Relaxed structures from a DFT study of Mn on In's site at the I1 stacking fault on (0001) in InN (P63mc)

They can include metastable forms and reference structures, such as a clean host or a free molecule. Learned potentials proposed many of the starting structures, and made any amorphous part.

A guest at one site (In107MnN108, charge -1, net moment 5 μB), relaxed in r2SCAN:
216
Lattice="10.6427 -6.1446 0 0 12.2892 0 -1.7738 1.0241 25.7689" pbc="T T T"
N 5.322 -3.073 2.155
N 8.869 -3.073 2.155
N 0 -0.001 2.154
N 3.548 -0.001 2.155
N 7.095 0 2.154
N 1.774 3.072 2.155
N 5.322 3.072 2.155
N 8.869 3.071 2.155
N 0.001 6.144 2.155
N 3.548 6.144 2.154
N 7.095 6.144 2.155
N 1.774 9.216 2.155
In 7.095 -4.097 2.847
In 1.774 -1.025 2.847
In 5.322 -1.025 2.847
In 8.869 -1.025 2.846
In 0.001 2.047 2.846
In 3.548 2.047 2.846
In 7.096 2.047 2.847
In 1.774 5.12 2.846
In 5.322 5.12 2.847
In 8.869 5.12 2.846
In 0 8.192 2.847
In 3.548 8.192 2.846
N 7.095 -4.097 5.018
N 1.774 -1.025 5.017
N 5.322 -1.025 5.018
N 8.869 -1.024 5.017
N 0 2.048 5.017
N 3.548 2.048 5.017
N 7.096 2.048 5.018
N 1.774 5.12 5.017
N 5.322 5.12 5.017
N 8.869 5.12 5.017
N 0 8.193 5.018
N 3.548 8.193 5.017
In 5.321 -3.073 5.714
In 8.869 -3.073 5.712
In 0 -0.001 5.712
In 3.548 -0.001 5.712
In 7.095 0 5.714
In 1.774 3.072 5.712
In 5.322 3.072 5.712
In 8.869 3.072 5.714
In 0 6.144 5.712
In 3.548 6.144 5.712
In 7.096 6.144 5.714
In 1.774 9.216 5.714
N 5.321 -3.072 7.883
N 8.868 -3.072 7.88
N 0 -0.001 7.88
N 3.547 -0.001 7.88
N 7.094 0 7.883
N 1.774 3.072 7.88
N 5.322 3.072 7.88
N 8.869 3.072 7.883
N -0.001 6.145 7.88
N 3.548 6.145 7.88
N 7.096 6.145 7.883
N 1.774 9.216 7.883
In 7.096 -4.096 8.582
In 1.774 -1.024 8.581
In 5.32 -1.024 8.583
In 8.869 -1.024 8.581
In 0 2.048 8.578
In 3.548 2.048 8.578
In 7.095 2.049 8.582
In 1.774 5.121 8.578
In 5.321 5.12 8.581
In 8.87 5.12 8.582
In 0 8.192 8.582
In 3.548 8.192 8.582
N 7.097 -4.095 10.749
N 1.774 -1.024 10.747
N 5.319 -1.023 10.749
N 8.869 -1.024 10.746
N -0.001 2.048 10.742
N 3.549 2.048 10.742
N 7.093 2.05 10.749
N 1.774 5.121 10.742
N 5.322 5.121 10.746
N 8.871 5.121 10.749
N 0 8.19 10.749
N 3.548 8.19 10.749
In 7.095 0 11.45
In 1.774 3.072 11.445
In 7.095 6.145 11.45
In 1.774 9.216 11.45
In 5.321 -3.072 11.452
In 8.873 -3.071 11.454
In 0.003 0.003 11.454
In 3.544 0.003 11.455
In 5.317 3.074 11.455
In 8.869 3.072 11.452
In 0.001 6.14 11.454
In 3.546 6.14 11.454
N 5.321 -3.072 13.623
N 8.877 -3.07 13.624
N 0.006 0.007 13.625
N 3.541 0.007 13.625
N 7.096 0 13.621
N 1.774 3.073 13.602
N 5.313 3.075 13.625
N 8.869 3.072 13.623
N 0.003 6.137 13.624
N 3.545 6.137 13.624
N 7.093 6.144 13.621
N 1.774 9.219 13.621
In 8.869 -5.12 14.324
In 7.101 -2.051 14.326
In 3.547 -2.041 14.326
In 5.321 1.025 14.324
In 8.874 1.02 14.326
In 7.089 4.094 14.326
In 1.774 7.169 14.324
In 5.316 7.165 14.326
In 0.001 10.248 14.326
In 1.773 1.045 14.359
In 0.017 4.087 14.357
In 3.531 4.088 14.361
N 7.103 -2.053 16.492
N 3.547 -2.036 16.493
N 5.324 1.023 16.489
N 8.879 1.018 16.492
N 1.77 1.099 16.518
N 0.064 4.056 16.514
N 3.485 4.061 16.518
N 7.088 4.09 16.493
N 1.774 7.172 16.489
N 5.313 7.166 16.492
N 8.865 7.167 16.489
N 0 10.25 16.492
In 5.321 -3.071 17.176
In 8.904 -3.067 17.171
In 0.021 0.027 17.172
In 3.524 0.031 17.172
In 7.097 -0.001 17.176
Mn 1.772 3.07 17.19
In 5.286 3.079 17.172
In 8.87 3.071 17.176
In 0.015 6.109 17.171
In 3.536 6.111 17.172
In 7.093 6.143 17.176
In 1.774 9.219 17.176
N 5.322 -3.072 19.349
N 8.871 -3.073 19.345
N 0.001 0 19.346
N 3.547 0.001 19.346
N 7.096 -0.001 19.347
N 1.777 3.071 19.266
N 5.322 3.072 19.346
N 8.87 3.071 19.349
N 0.002 6.142 19.345
N 3.548 6.144 19.346
N 7.095 6.144 19.348
N 1.775 9.217 19.348
In 8.871 -5.12 20.028
In 7.1 -2.05 20.029
In 3.547 -2.044 20.029
In 5.32 1.025 20.028
In 8.874 1.02 20.029
In 1.774 1.051 20.006
In 0.025 4.081 20.004
In 3.525 4.082 20.005
In 7.092 4.094 20.029
In 1.774 7.166 20.028
In 5.319 7.166 20.029
In 0.001 10.245 20.029
N 3.548 -2.049 22.204
N 7.096 -2.049 22.204
N 1.774 1.025 22.193
N 5.323 1.023 22.204
N 8.87 1.023 22.204
N 0.003 4.094 22.191
N 3.547 4.095 22.192
N 7.096 4.095 22.204
N 1.774 7.169 22.203
N 5.322 7.168 22.204
N 8.869 7.167 22.204
N 0.001 10.24 22.204
In 5.322 -3.073 22.889
In 8.874 -3.071 22.884
In 0.004 0.002 22.884
In 3.545 0.002 22.884
In 7.096 -0.001 22.889
In 1.775 3.072 22.883
In 5.318 3.073 22.884
In 8.87 3.071 22.889
In 0.002 6.139 22.884
In 3.548 6.139 22.884
In 7.096 6.144 22.889
In 1.775 9.216 22.889
N 5.322 -3.073 25.064
N 8.87 -3.073 25.06
N 0.001 0 25.061
N 3.548 0 25.061
N 7.096 -0.001 25.064
N 1.774 3.072 25.061
N 5.321 3.072 25.06
N 8.87 3.071 25.064
N 0.001 6.143 25.06
N 3.548 6.143 25.06
N 7.096 6.144 25.064
N 1.774 9.216 25.064
In -1.773 1.024 25.75
In 1.774 1.024 25.75
In 5.321 1.024 25.749
In 0.001 4.095 25.75
In 3.548 4.095 25.75
In 1.774 7.167 25.749
In 3.548 -2.048 25.751
In 7.097 -2.049 25.751
In 7.095 4.095 25.751
In -1.772 7.167 25.751
In 5.321 7.167 25.75
In 0.001 10.241 25.751

A guest at one site (In107MnN108, charge -1, net moment 5 μB), relaxed in r2SCAN:
216
Lattice="10.6427 -6.1446 0 0 12.2892 0 -1.7738 1.0241 25.7689" pbc="T T T"
Mn 0.004 0 0.008
N 0 12.285 2.076
N 5.321 -3.073 2.163
N 8.87 -3.075 2.16
N 3.547 -0.001 2.162
N 7.095 -0.002 2.164
N 1.773 3.07 2.16
N 5.322 3.072 2.163
N 8.869 3.071 2.161
N 0 6.143 2.162
N 3.547 6.144 2.164
N 7.095 6.144 2.161
N 1.773 9.217 2.161
In 7.097 -4.098 2.843
In 1.752 -1.012 2.821
In 5.317 -1.024 2.845
In 8.87 -1.03 2.844
In 0.001 2.019 2.818
In 3.546 2.047 2.844
In 7.098 2.049 2.845
In 1.773 5.115 2.844
In 5.325 5.121 2.845
In 8.891 5.132 2.819
In 0 8.194 2.844
In 3.544 8.195 2.845
N 7.094 -4.097 5.019
N 1.771 -1.024 5.007
N 5.321 -1.025 5.02
N 8.869 -1.026 5.019
N 0 2.044 5.005
N 3.548 2.048 5.019
N 7.095 2.047 5.019
N 1.774 5.119 5.019
N 5.321 5.12 5.019
N 8.871 5.121 5.006
N 0 8.191 5.019
N 3.547 8.192 5.019
In 5.321 -3.073 5.705
In 8.873 -3.077 5.699
In 3.543 -0.002 5.699
In 7.095 -0.001 5.705
In 1.77 3.068 5.699
In 5.321 3.071 5.705
In 8.869 3.076 5.699
In 0 6.143 5.705
In 3.547 6.143 5.705
In 7.099 6.142 5.699
In 1.773 9.22 5.699
In 0 12.288 5.7
N 5.321 -3.073 7.879
N 8.87 -3.074 7.875
N 0 -0.001 7.876
N 3.547 -0.001 7.875
N 7.095 -0.001 7.879
N 1.773 3.071 7.875
N 5.321 3.071 7.879
N 8.869 3.072 7.875
N 0 6.144 7.879
N 3.547 6.144 7.879
N 7.096 6.143 7.875
N 1.774 9.217 7.875
In 7.096 -4.098 8.565
In 1.773 -1.025 8.566
In 5.32 -1.024 8.566
In 8.869 -1.026 8.566
In 0 2.047 8.566
In 3.546 2.047 8.565
In 7.096 2.048 8.566
In 1.773 5.119 8.566
In 5.322 5.12 8.566
In 8.869 5.12 8.566
In 0 8.193 8.565
In 3.546 8.192 8.566
N 7.095 -4.097 10.738
N 1.774 -1.025 10.738
N 5.321 -1.024 10.739
N 8.869 -1.025 10.739
N 0 2.048 10.738
N 3.547 2.047 10.738
N 7.095 2.048 10.739
N 1.773 5.12 10.739
N 5.321 5.12 10.739
N 8.869 5.12 10.738
N 0 8.193 10.738
N 3.547 8.192 10.739
In 5.321 -3.073 11.433
In 8.869 -3.073 11.433
In 0 -0.001 11.433
In 3.547 -0.001 11.434
In 7.095 0 11.434
In 1.774 3.072 11.434
In 5.321 3.072 11.434
In 8.869 3.072 11.434
In 0 6.145 11.434
In 3.547 6.144 11.434
In 7.095 6.144 11.433
In 1.774 9.216 11.434
N 5.321 -3.072 13.61
N 8.869 -3.072 13.61
N 0 0 13.61
N 3.548 0 13.611
N 7.095 0.001 13.611
N 1.774 3.072 13.61
N 5.32 3.072 13.611
N 8.869 3.072 13.61
N 0 6.145 13.611
N 3.547 6.144 13.611
N 7.094 6.144 13.61
N 1.774 9.217 13.611
In 8.868 -5.121 14.31
In 3.547 -2.048 14.313
In 7.094 -2.048 14.311
In 1.774 1.024 14.311
In 5.321 1.024 14.313
In 8.869 1.024 14.313
In 0 4.097 14.311
In 3.547 4.096 14.313
In 7.095 4.096 14.311
In 1.773 7.169 14.313
In 5.32 7.169 14.311
In 0 10.24 14.312
N 8.868 -5.12 16.477
N 3.547 -2.048 16.482
N 7.094 -2.048 16.479
N 1.774 1.025 16.479
N 5.321 1.024 16.482
N 8.868 1.024 16.482
N 0.001 4.097 16.479
N 3.547 4.097 16.482
N 7.095 4.095 16.479
N 1.773 7.169 16.482
N 5.32 7.17 16.479
N -0.001 10.24 16.479
In 5.321 -3.072 17.18
In 8.868 -3.072 17.175
In 0 0 17.175
In 3.546 0.001 17.181
In 7.095 -0.001 17.18
In 1.773 3.072 17.18
In 5.322 3.073 17.181
In 8.868 3.073 17.181
In 0 6.144 17.18
In 3.548 6.145 17.18
In 7.094 6.145 17.175
In 1.772 9.217 17.181
N 5.322 -3.073 19.347
N 8.868 -3.072 19.338
N 0 0 19.339
N 3.545 0.001 19.348
N 7.095 -0.001 19.347
N 1.772 3.072 19.347
N 5.323 3.074 19.348
N 8.868 3.075 19.348
N 0 6.143 19.348
N 3.548 6.146 19.348
N 7.094 6.145 19.338
N 1.771 9.218 19.348
In 8.868 -5.12 20.04
In 7.099 -2.051 20.049
In 3.548 -2.048 20.045
In 5.321 1.024 20.047
In 8.868 1.025 20.045
In -0.004 4.094 20.049
In 3.547 4.096 20.045
In 1.773 7.169 20.047
In 5.326 7.167 20.05
In 1.768 1.023 20.05
In 7.095 4.102 20.051
In -0.001 10.247 20.051
N 8.868 -5.12 22.192
N 7.101 -2.054 22.214
N 3.546 -2.047 22.211
N 1.764 1.022 22.215
N 5.321 1.024 22.213
N 8.868 1.024 22.211
N -0.006 4.091 22.214
N 3.549 4.098 22.211
N 7.097 4.106 22.215
N 1.773 7.17 22.213
N 5.329 7.167 22.215
N -0.003 10.251 22.216
In 5.321 -3.072 22.907
In 8.869 -3.091 22.942
In -0.018 0.012 22.944
In 3.542 0.003 22.91
In 7.096 -0.006 22.91
In 1.773 3.073 22.908
In 5.326 3.076 22.91
In 8.868 3.074 22.908
In -0.001 6.139 22.91
In 3.553 6.148 22.91
In 7.111 6.155 22.946
In 1.768 9.221 22.91
N 5.318 -3.071 25.073
N 8.872 -3.15 25.101
N -0.065 0.042 25.105
N 3.539 0.005 25.076
N 7.095 -0.012 25.076
N 1.777 3.075 25.073
N 5.33 3.075 25.077
N 8.868 3.07 25.073
N 0 6.135 25.076
N 3.554 6.151 25.076
N 7.158 6.183 25.105
N 1.763 9.224 25.077
In 7.118 -2.079 25.755
In 3.545 -2.047 25.76
In 1.74 1.02 25.757
In 5.322 1.023 25.76
In 8.868 1.022 25.76
In -0.022 4.068 25.755
In 3.55 4.098 25.76
In 7.107 4.13 25.756
In 1.772 7.17 25.761
In 5.355 7.163 25.756
In -0.015 10.276 25.757
